Relaxed structures: P63/mmc ZrNi3(0001) on P63/mmc WSe2(0001)

3 cells of ZrNi3(0001) on 7 of WSe2(0001), with [1-100] along [5-4-10]; the film is strained by −4.0% and −4.0% in the plane and +3.5% along its normal. The learned potential PET-MAD placed the film on the substrate, for up to three pairs of terminations. DFT then relaxed up to 6 Å on each side of the interface, with the rest of the substrate held and the rest of the film rigid, and the same atoms of each slab alone.

The interface (54 Ni, 56 Se, 28 W and 18 Zr atoms), relaxed in r2SCAN+rVV10:
156
Lattice="-1.6497 8.5719 0 -6.5986 -5.7146 0 0 0 50.4" pbc="T T F"
Se -6.592 -1.912 6.805
Se -3.293 -1.912 6.805
Se -4.942 0.946 6.805
Se -1.643 0.946 6.805
Se -6.592 3.803 6.805
Se -3.293 3.803 6.805
Se -1.643 6.66 6.805
W -6.595 -3.817 8.468
W -4.945 -0.959 8.468
W -1.646 -0.959 8.468
W -6.595 1.898 8.468
W -3.296 1.898 8.468
W -4.945 4.755 8.468
W -1.646 4.755 8.468
Se -6.595 -1.912 10.129
Se -3.296 -1.912 10.129
Se -4.945 0.945 10.129
Se -1.646 0.945 10.129
Se -6.595 3.803 10.129
Se -3.296 3.803 10.129
Se -1.646 6.66 10.129
Se -6.599 -3.81 13.445
Se -4.949 -0.952 13.445
Se -1.65 -0.952 13.445
Se -6.599 1.905 13.445
Se -3.299 1.905 13.445
Se -4.949 4.762 13.445
Se -1.65 4.762 13.445
W -6.599 -1.905 15.111
W -3.299 -1.905 15.111
W -4.949 0.952 15.111
W -1.65 0.952 15.111
W -6.599 3.81 15.111
W -3.299 3.81 15.111
W -1.65 6.667 15.111
Se -6.599 -3.81 16.777
Se -4.949 -0.952 16.777
Se -1.65 -0.952 16.777
Se -6.599 1.905 16.777
Se -3.299 1.905 16.777
Se -4.949 4.762 16.777
Se -1.65 4.762 16.777
Se -6.599 -1.905 19.987
Se -3.299 -1.905 19.987
Se -4.949 0.952 19.987
Se -1.65 0.952 19.987
Se -6.599 3.81 19.987
Se -3.299 3.81 19.987
Se -1.65 6.667 19.987
W -6.599 -3.81 21.653
W -4.949 -0.952 21.653
W -1.65 -0.952 21.653
W -6.599 1.905 21.653
W -3.299 1.905 21.653
W -4.949 4.762 21.653
W -1.65 4.762 21.653
Se -6.599 -1.905 23.319
Se -3.299 -1.905 23.319
Se -4.949 0.952 23.319
Se -1.65 0.952 23.319
Se -6.599 3.81 23.319
Se -3.299 3.81 23.319
Se -1.65 6.667 23.319
Se -6.588 -3.817 26.553
Se -4.94 -0.969 26.615
Se -1.648 -0.973 26.612
Se -6.596 1.908 26.614
Se -3.282 1.9 26.612
Se -4.931 4.759 26.613
Se -1.648 4.763 26.603
W -6.613 -1.949 28.253
W -3.281 -1.928 28.292
W -4.94 0.943 28.266
W -1.594 0.944 28.252
W -6.614 3.843 28.26
W -3.281 3.819 28.282
W -1.656 6.653 28.281
Se -4.985 -0.955 29.928
Se -6.569 1.93 29.919
Se -3.269 1.864 29.916
Se -6.596 -3.812 29.967
Se -1.643 -0.959 29.999
Se -4.934 4.741 30.005
Se -1.632 4.763 29.992
Ni -1.841 -1.4 32.389
Ni -4.396 4.711 32.401
Ni -1.819 5.156 32.401
Zr -4.32 -1.918 32.5
Zr -7.615 1.849 32.51
Zr -2.709 2.817 32.508
Ni -5.165 -4.322 32.633
Ni -6.796 -2.431 32.611
Ni -5.969 -0.052 32.596
Ni -3.497 0.457 32.611
Ni -1.021 0.929 32.611
Ni -5.176 2.345 32.611
Zr -3.231 5.681 34.631
Ni -4.035 -3.43 34.679
Ni -5.76 -1.448 34.687
Ni -3.169 -0.947 34.657
Ni -0.823 -0.495 34.674
Ni -7.349 0.365 34.658
Ni -2.391 1.339 34.69
Ni -6.488 2.861 34.698
Ni -4.122 3.333 34.66
Ni -1.533 3.823 34.673
Zr -6.531 -3.844 34.778
Zr -4.883 0.918 34.762
Ni -5.075 -4.346 36.904
Ni -6.82 -2.331 36.902
Zr -4.318 -1.942 36.876
Ni -1.866 -1.399 36.865
Ni -6.044 -0.091 36.894
Ni -3.428 0.414 36.894
Ni -1.094 0.859 36.902
Zr -7.63 1.863 36.876
Ni -5.167 2.43 36.895
Zr -2.678 2.828 36.875
Ni -4.377 4.684 36.866
Ni -1.798 5.183 36.863
Zr -6.528 -3.844 39.083
Ni -4.04 -3.442 39.068
Ni -5.775 -1.439 39.067
Ni -3.173 -0.939 39.068
Ni -0.826 -0.486 39.067
Ni -7.339 0.367 39.068
Zr -4.878 0.918 39.083
Ni -2.39 1.32 39.068
Ni -6.472 2.871 39.068
Ni -4.126 3.324 39.067
Ni -1.523 3.823 39.068
Zr -3.229 5.68 39.083
Zr -4.33 -1.942 41.245
Zr -7.629 1.868 41.245
Zr -2.68 2.821 41.245
Ni -5.108 -4.338 41.284
Ni -6.814 -2.364 41.282
Ni -1.865 -1.412 41.282
Ni -6.018 -0.068 41.281
Ni -3.458 0.424 41.284
Ni -1.069 0.885 41.281
Ni -5.164 2.398 41.282
Ni -4.368 4.694 41.281
Ni -1.809 5.186 41.284
Ni -4.052 -3.383 43.378
Ni -5.722 -1.457 43.374
Ni -3.217 -0.978 43.377
Ni -0.773 -0.505 43.374
Ni -7.351 0.427 43.378
Ni -2.402 1.379 43.378
Ni -6.517 2.831 43.377
Ni -4.072 3.305 43.374
Ni -1.568 3.784 43.377
Zr -6.529 -3.846 43.564
Zr -4.879 0.917 43.564
Zr -3.23 5.679 43.564

The strained slab of P63/mmc ZrNi3(0001) alone (54 Ni and 18 Zr atoms), relaxed in r2SCAN+rVV10:
72
Lattice="-1.6497 8.5719 0 -6.5986 -5.7146 0 0 0 25.6" pbc="T T F"
Zr -4.317 -1.941 7.254
Zr -7.616 1.869 7.254
Zr -2.667 2.821 7.254
Ni -5.154 -4.318 7.415
Ni -6.791 -2.427 7.412
Ni -1.842 -1.474 7.412
Ni -5.961 -0.029 7.412
Ni -3.504 0.444 7.415
Ni -1.012 0.924 7.412
Ni -5.142 2.335 7.412
Ni -4.311 4.733 7.412
Ni -1.855 5.207 7.415
Ni -4.033 -3.426 9.498
Ni -5.751 -1.444 9.495
Ni -3.175 -0.95 9.498
Ni -0.802 -0.492 9.495
Ni -7.332 0.383 9.498
Ni -2.383 1.336 9.498
Ni -6.474 2.86 9.498
Ni -4.101 3.318 9.495
Ni -1.525 3.812 9.498
Zr -6.52 -3.845 9.569
Zr -4.87 0.917 9.569
Zr -3.221 5.68 9.569
Ni -5.074 -4.346 11.721
Ni -6.811 -2.337 11.721
Zr -4.321 -1.94 11.685
Ni -1.863 -1.385 11.721
Ni -6.032 -0.087 11.721
Ni -3.424 0.416 11.721
Ni -1.083 0.866 11.721
Zr -7.62 1.87 11.685
Ni -5.162 2.425 11.721
Zr -2.671 2.822 11.685
Ni -4.382 4.675 11.721
Ni -1.775 5.179 11.721
Zr -6.52 -3.844 13.906
Ni -4.032 -3.443 13.891
Ni -5.767 -1.439 13.891
Ni -3.165 -0.939 13.892
Ni -0.818 -0.487 13.891
Ni -7.331 0.367 13.891
Zr -4.87 0.918 13.906
Ni -2.382 1.319 13.891
Ni -6.464 2.871 13.892
Ni -4.117 3.323 13.891
Ni -1.515 3.823 13.892
Zr -3.22 5.68 13.906
Ni -5.1 -4.338 16.108
Ni -6.806 -2.365 16.106
Zr -4.321 -1.942 16.069
Ni -1.857 -1.412 16.106
Ni -6.01 -0.068 16.104
Ni -3.45 0.424 16.108
Ni -1.061 0.884 16.104
Zr -7.621 1.868 16.069
Ni -5.156 2.397 16.106
Zr -2.672 2.82 16.069
Ni -4.36 4.694 16.104
Ni -1.8 5.186 16.108
Ni -4.044 -3.383 18.202
Ni -5.714 -1.458 18.197
Ni -3.209 -0.979 18.2
Ni -0.765 -0.505 18.197
Ni -7.343 0.427 18.202
Ni -2.394 1.379 18.202
Ni -6.509 2.831 18.2
Ni -4.064 3.305 18.197
Ni -1.56 3.783 18.2
Zr -6.521 -3.846 18.387
Zr -4.871 0.916 18.387
Zr -3.222 5.678 18.387
